Relaxed surfaces of ScFeB4 (Pbam)

Miller indices refer to the conventional cell with roughly a = 5.8 Å, b = 11.1 Å, c = 3.2 Å. A slab's termination, or an adsorbate's site, needn't be the most stable one. Unless it was free, the lattice is the bulk crystal's, which may come from another functional.

A (211) slab (80 B, 20 Fe and 20 Sc atoms), relaxed in r2SCAN:
120
Lattice="8.6328 0 0 2.4026 11.3013 0 0 0 24.4226" pbc="T T F"
B 3.676 5.518 7.602
B 7.682 5.615 7.561
B 7.448 7.236 7.607
B 6.804 11.175 7.602
B 0.256 0.009 7.677
B 4.183 1.483 7.66
Fe 5.787 6.102 7.829
Sc 1.495 6.754 7.808
Fe 2.461 0.397 7.858
Sc 6.776 1.163 7.863
B 8.482 3.01 7.948
B 3.107 8.527 7.874
B 3.922 7.095 8.115
B 0.617 1.545 8.212
Sc 2.485 3.296 8.21
Sc 5.811 8.978 8.205
B 3.561 10.066 8.235
B 4.664 4.389 8.285
B 8.813 4.601 8.319
Fe 10.141 9.646 8.347
B 7.998 10.217 8.347
Fe 6.789 4.001 8.435
B 8.305 8.471 8.392
B 4.977 2.731 8.48
B 1.789 1.189 9.595
B 1.237 5.074 9.636
B 5.41 5.234 9.647
B 5.1 6.929 9.571
B 4.485 10.729 9.598
B 8.908 10.886 9.668
Fe 0.043 0.035 9.847
Fe 3.346 5.724 9.772
B 9.444 8.153 9.76
B 6.124 2.574 9.87
Sc 4.34 0.725 9.996
Sc 7.675 6.354 9.951
B 1.532 6.675 10.319
Sc 3.353 8.564 10.337
B 6.844 1.092 10.406
Sc 8.653 2.885 10.381
Fe 7.648 9.222 10.363
B 9.787 9.676 10.449
Fe 4.338 3.563 10.453
B 2.194 4.009 10.538
B 6.416 4.191 10.53
B 5.85 8.092 10.61
B 5.546 9.837 10.607
B 2.534 2.343 10.652
B 8.04 0.767 11.703
B 3.052 4.853 11.728
B 2.72 6.521 11.654
B 10.738 10.321 11.703
B 7.452 4.652 11.817
Fe 9.552 5.31 11.838
B 6.501 10.487 11.84
B 7.037 7.757 11.887
Fe 8.653 10.924 11.905
Sc 1.914 0.314 12.03
B 3.723 2.181 11.971
Sc 5.247 5.971 11.978
Sc 6.236 2.482 12.445
Sc 9.569 8.139 12.392
B 4.446 0.696 12.535
B 7.76 6.273 12.451
Fe 5.233 8.83 12.517
Fe 1.931 3.143 12.584
B 4.032 3.801 12.606
B 7.384 9.267 12.583
B 8.431 3.6 12.695
B 3.443 7.686 12.72
B 3.148 9.434 12.719
B 8.763 1.932 12.769
B 5.633 0.361 13.813
B 8.949 6.11 13.771
B 8.34 9.917 13.816
B 5.067 4.262 13.893
B 9.289 4.444 13.885
Fe 7.145 4.89 13.97
Sc 2.83 5.568 14.042
B 4.639 7.361 14.016
B 4.099 10.079 13.973
B 1.319 1.778 14.104
Fe 6.238 10.532 14.059
Sc 10.532 11.19 14.086
Sc 7.143 7.728 14.427
Sc 3.808 2.099 14.471
B 5.359 5.879 14.552
Fe 2.807 8.418 14.575
B 2.039 0.3 14.663
Fe 8.137 2.729 14.651
B 6.073 3.219 14.776
B 1.614 3.38 14.787
B 9.694 7.264 14.827
B 4.978 8.869 14.755
B 9.4 9.025 14.825
B 6.383 1.524 14.852
B 6.507 5.722 15.943
Fe 4.695 4.452 15.988
B 5.581 11.283 16.03
B 2.67 3.852 16.104
B 6.819 4.065 16.137
B 5.888 9.537 16.076
Fe 3.745 10.108 16.076
Sc 8.998 5.157 16.213
B 2.233 6.908 16.211
B 10.325 9.689 16.187
Sc 8.075 10.776 16.218
B 7.561 1.358 16.308
B 3.001 5.444 16.475
B 10.779 11.228 16.549
Sc 1.355 1.699 16.615
Fe 5.696 2.351 16.594
Sc 4.707 7.29 16.56
Fe 9.022 8.056 16.565
B 2.594 8.445 16.746
B 4.035 1.217 16.815
B 7.807 2.935 16.82
B 7.301 6.97 16.762
B 7.082 8.579 16.821
B 3.801 2.839 16.862

A (041) slab (80 B, 20 Fe and 20 Sc atoms), relaxed in r2SCAN:
120
Lattice="5.7484 0 0 0 17.0014 0 0 0 24.3969" pbc="T T F"
B 2.801 0.081 7.623
B 4.437 0.066 7.587
B 0.073 8.581 7.623
B 4.185 8.567 7.587
B 5.096 4.465 7.653
B 3.527 12.966 7.653
Sc 3.595 2.57 7.811
Fe 5.026 6.728 7.843
Sc 5.027 11.07 7.811
Fe 3.596 15.229 7.843
B 2.118 4.486 7.908
B 0.756 12.987 7.908
B 3.643 5.044 8.185
B 0.678 5.198 8.242
Sc 2.132 7.223 8.203
B 4.979 13.545 8.185
B 2.197 13.698 8.242
Sc 0.742 15.724 8.203
B 5.613 1.063 8.327
B 3.01 9.564 8.327
B 1.641 1.082 8.414
Fe 0.765 3.094 8.361
B 1.233 9.582 8.414
Fe 2.11 11.595 8.361
B 4.076 6.159 9.539
B 4.547 14.66 9.539
B 5.095 2.061 9.649
B 0.138 6.215 9.613
B 3.528 10.562 9.649
B 2.736 14.716 9.613
B 2.097 2.166 9.793
Fe 4.985 4.274 9.834
B 0.777 10.666 9.793
Fe 3.638 12.775 9.834
Sc 3.593 0.113 9.963
Sc 5.029 8.614 9.963
B 3.652 2.618 10.348
Sc 2.139 4.723 10.342
B 4.97 11.119 10.348
Sc 0.735 13.224 10.342
Fe 0.779 0.553 10.364
Fe 2.096 9.054 10.364
B 0.651 2.751 10.467
B 2.223 11.251 10.467
B 1.219 7.114 10.634
B 3.005 7.067 10.57
B 1.655 15.614 10.634
B 5.617 15.567 10.57
B 4.089 3.741 11.646
B 4.534 12.242 11.646
B 0.141 3.795 11.717
B 2.733 12.296 11.717
B 3.525 8.112 11.8
B 5.098 16.613 11.8
Fe 4.974 1.82 11.886
B 0.784 8.24 11.924
Fe 3.649 10.321 11.886
B 2.09 16.74 11.924
Sc 5.008 6.156 11.998
Sc 3.615 14.656 11.998
Sc 2.133 2.267 12.399
Sc 0.741 10.768 12.399
B 3.659 0.183 12.473
Fe 2.1 6.602 12.511
B 4.964 8.684 12.473
Fe 0.775 15.103 12.511
B 0.651 0.311 12.597
B 2.223 8.812 12.597
B 3.015 4.628 12.68
B 5.607 13.128 12.68
B 1.214 4.682 12.751
B 1.66 13.182 12.751
B 4.093 1.309 13.763
B 0.131 1.356 13.827
B 4.529 9.81 13.763
B 2.743 9.857 13.827
B 3.525 5.672 13.929
B 5.097 14.173 13.929
B 0.778 5.804 14.049
Fe 3.653 7.869 14.033
B 2.096 14.305 14.049
Fe 4.97 16.37 14.033
Sc 5.013 3.7 14.055
Sc 3.61 12.201 14.055
Sc 0.719 8.31 14.434
Sc 2.155 16.81 14.434
Fe 2.111 4.149 14.563
B 4.971 6.257 14.604
Fe 0.763 12.649 14.563
B 3.651 14.758 14.604
B 2.221 6.361 14.748
B 0.654 14.862 14.748
B 3.012 2.208 14.784
B 5.61 10.708 14.784
B 1.202 2.264 14.858
B 1.672 10.765 14.858
Fe 3.639 5.329 16.036
B 4.515 7.341 15.983
Fe 4.984 13.829 16.036
B 4.107 15.842 15.983
B 2.739 7.359 16.07
B 0.136 15.86 16.07
Sc 5.007 1.2 16.194
B 3.552 3.225 16.155
B 0.769 3.379 16.212
Sc 3.616 9.7 16.194
B 5.071 11.726 16.155
B 2.105 11.879 16.212
B 4.992 3.936 16.489
B 3.631 12.437 16.489
Fe 2.152 1.694 16.554
Sc 0.721 5.853 16.586
Fe 0.722 10.195 16.554
Sc 2.153 14.354 16.586
B 2.222 3.958 16.744
B 0.653 12.458 16.744
B 5.675 8.342 16.774
B 1.563 8.357 16.809
B 2.947 16.843 16.774
B 1.311 16.857 16.809

A (121) slab (80 B, 20 Fe and 20 Sc atoms), relaxed in r2SCAN with the first 46 atoms held:
120
Lattice="6.589 0 0 3.1478 12.4376 0 0 0 28.0106" pbc="T T F"
B 0.511 0.179 11.733
Sc 8.167 11.298 11.828
B 3.716 4.624 11.86
B 6.622 9.302 11.916
B 1.974 7.205 12.073
Sc 4.086 8.681 12.078
B 5.674 10.746 12.051
Sc 1.222 4.771 12.436
B 3.334 6.247 12.442
B 6.224 2.706 12.463
B 5.275 4.15 12.598
Sc 3.73 2.154 12.686
B 8.181 8.828 12.655
B 1.65 0.835 12.781
Fe 6.623 7.438 13.041
B 6.056 12.175 13.015
B 1.194 2.391 13.282
Fe 4.116 11.257 13.4
B 4.592 6.708 13.465
Fe 6.208 0.926 13.62
B 5.731 5.475 13.556
B 2.541 9.791 13.738
B 4.268 0.007 14.006
Fe 3.7 4.745 13.979
B 8.674 11.347 14.24
Sc 6.594 10.028 14.334
B 2.142 3.355 14.366
B 5.048 8.033 14.422
B 6.989 5.936 14.579
Sc 2.512 7.412 14.584
B 4.1 9.477 14.558
Sc 6.237 3.501 14.943
B 1.76 4.978 14.948
B 4.65 1.437 14.969
B 3.701 2.881 15.105
Sc 2.156 0.885 15.193
B 6.607 7.559 15.161
B 3.224 12.004 15.287
Fe 5.049 6.169 15.548
B 4.482 10.906 15.522
B 6.209 1.122 15.789
Fe 2.542 9.987 15.907
B 3.018 5.439 15.971
B 4.157 4.205 16.062
Fe 7.782 12.094 16.127
B 7.556 8.522 16.245
B 2.647 5.207 7.732
Sc 6.849 4.658 7.777
B 1.714 6.56 7.83
B 4.63 3.265 7.857
B 5.906 2.273 8.158
B 4.266 4.849 8.275
B 2.053 8.031 8.494
Fe 4.112 1.47 8.578
B 2.603 9.591 8.645
Fe 2.752 3.473 8.657
B 5.762 12.341 8.778
B 0.788 2.546 8.906
B 2.083 1.45 9.048
Fe 6.887 7.139 9.106
Sc 0.06 0.169 9.283
B 5.269 5.881 9.261
B 8.214 10.599 9.442
B 3.516 8.477 9.508
B 7.27 11.984 9.454
Sc 5.761 10.004 9.576
B 4.921 7.551 9.789
B 1.162 3.934 9.979
Sc 2.858 6.075 9.976
B 6.813 5.377 10.124
B 3.173 10.07 10.186
B 3.16 2.062 10.303
Sc 5.27 3.424 10.265
B 4.477 0.98 10.529
Fe 8.18 8.719 10.502
B 2.748 3.651 10.771
Fe 2.573 0.121 10.943
B 6.151 8.002 10.912
Fe 1.182 2.177 11.102
B 7.295 6.746 11.061
B 4.129 11.068 11.208
B 5.834 1.276 11.508
Fe 5.268 6.023 11.451
Fe 2.117 3.483 16.506
B 5.847 11.177 16.505
B 7.14 10.104 16.723
Sc 5.031 8.722 16.776
B 0.565 2.083 16.887
B 3.476 6.765 16.93
Sc 7.501 6.138 17.039
B 5.4 4.687 17.104
B 2.548 8.218 17.074
Sc 4.603 2.223 17.353
B 3.072 0.154 17.507
B 6.759 3.703 17.458
B 2.098 1.599 17.64
B 5.012 6.321 17.694
Sc 3.682 12.032 17.771
B 8.225 10.688 17.923
Fe 3.474 4.902 18.046
B 2.931 9.607 18.131
Fe 7.536 8.678 18.381
B 7.788 12.266 18.375
B 1.438 4.221 18.458
Fe 6.175 10.733 18.515
B 2.616 2.949 18.554
B 5.975 7.29 18.817
B 4.405 9.916 18.906
Fe 7.049 2.294 19.015
B 5.703 8.934 19.196
B 5.554 0.954 19.273
Sc 3.401 7.444 19.297
B 7.519 6.968 19.415
Sc 5.847 4.864 19.57
B 1.818 5.546 19.566
Sc 3.094 0.963 19.835
B 3.86 3.382 19.752
B 5.266 2.439 19.873
B 3.355 4.993 20.108
Fe 1.883 3.614 20.282

A (111) slab (64 B, 16 Fe and 16 Sc atoms), relaxed in r2SCAN with the first 37 atoms held:
96
Lattice="6.589 0 0 1.5739 11.4461 0 0 0 26.2008" pbc="T T F"
B 5.048 0.025 11.103
B 3.224 4.089 11.077
B 2.768 5.717 11.226
Fe 5.274 8.166 11.391
Sc 4.086 10.901 11.397
B 4.482 3.07 11.546
B 1.974 9.459 11.715
Fe 1.193 4.361 11.876
B 1.592 11.17 11.928
Fe 2.542 2.257 12.123
B 3.716 6.895 12.072
B 3.334 8.606 12.285
B 5.842 3.549 12.454
Sc 1.222 7.164 12.603
Fe 6.623 9.899 12.609
B 0.967 0.902 12.774
B 0.511 2.53 12.922
B 5.275 6.594 12.897
B 6.224 5.155 13.081
B 4.592 9.279 13.182
Sc 5.02 1.263 13.304
Sc 3.73 4.666 13.42
B 5.731 8.096 13.541
B 2.526 0.774 13.642
B 1.65 3.4 13.801
B 5.048 10.782 13.826
B 1.194 5.028 13.95
Fe 3.7 7.476 14.114
Sc 2.512 10.212 14.12
B 2.908 2.38 14.27
B 6.989 8.77 14.439
Fe 6.208 3.672 14.6
B 6.607 10.481 14.651
Fe 0.968 1.568 14.847
B 2.142 6.205 14.796
B 1.76 7.916 15.008
B 4.268 2.86 15.177
B 1.734 7.898 7.72
B 2.675 6.546 7.907
B 2.469 11.05 7.886
Sc 6.886 6.034 8.068
B 2.057 9.472 8.057
B 6.641 0.867 8.377
B 5.639 2.155 8.405
B 4.647 4.706 8.458
B 4.294 6.34 8.519
Sc 4.229 0.208 8.733
B 5.987 3.763 8.814
Fe 6.891 8.748 8.838
B 3.501 10.163 8.913
B 1.594 0.413 9.216
Fe 2.782 5.071 9.201
B 5.279 7.555 9.266
B 4.925 9.315 9.396
Fe 4.158 2.99 9.452
B 0.828 4.254 9.664
Sc 2.87 7.899 9.908
Fe 1.587 10.582 9.878
B 2.57 1.601 9.988
B 2.116 3.231 10.087
B 6.822 7.256 10.216
B 1.181 5.823 10.391
B 6.148 9.976 10.422
Sc 6.665 1.987 10.58
Sc 5.303 5.352 10.743
B 7.295 8.792 10.834
B 4.088 1.455 10.919
Sc 6.183 6.451 15.23
Fe 5.063 9.209 15.346
B 5.992 0.209 15.499
B 5.571 1.861 15.62
B 3.671 5.901 15.648
B 4.641 4.465 15.835
Sc 3.43 0.561 15.924
B 3.042 8.611 15.88
Sc 2.11 3.982 16.206
B 4.199 7.41 16.26
B 0.955 0.101 16.393
B 3.48 10.105 16.568
B 6.647 2.711 16.659
B 6.212 4.347 16.737
Fe 2.044 6.88 16.837
Sc 7.459 9.516 16.862
B 1.351 1.706 17.084
Fe 4.598 2.883 17.232
B 5.429 8.091 17.318
B 7.138 5.626 17.377
Fe 5.9 0.857 17.488
B 5.024 9.818 17.476
B 6.84 7.202 17.65
B 2.822 2.158 17.777
Fe 3.474 8.466 17.841
Sc 4.666 5.762 17.918
B 5.983 11.094 18.081
B 4.109 1.256 18.302
Sc 3.481 11.366 18.589
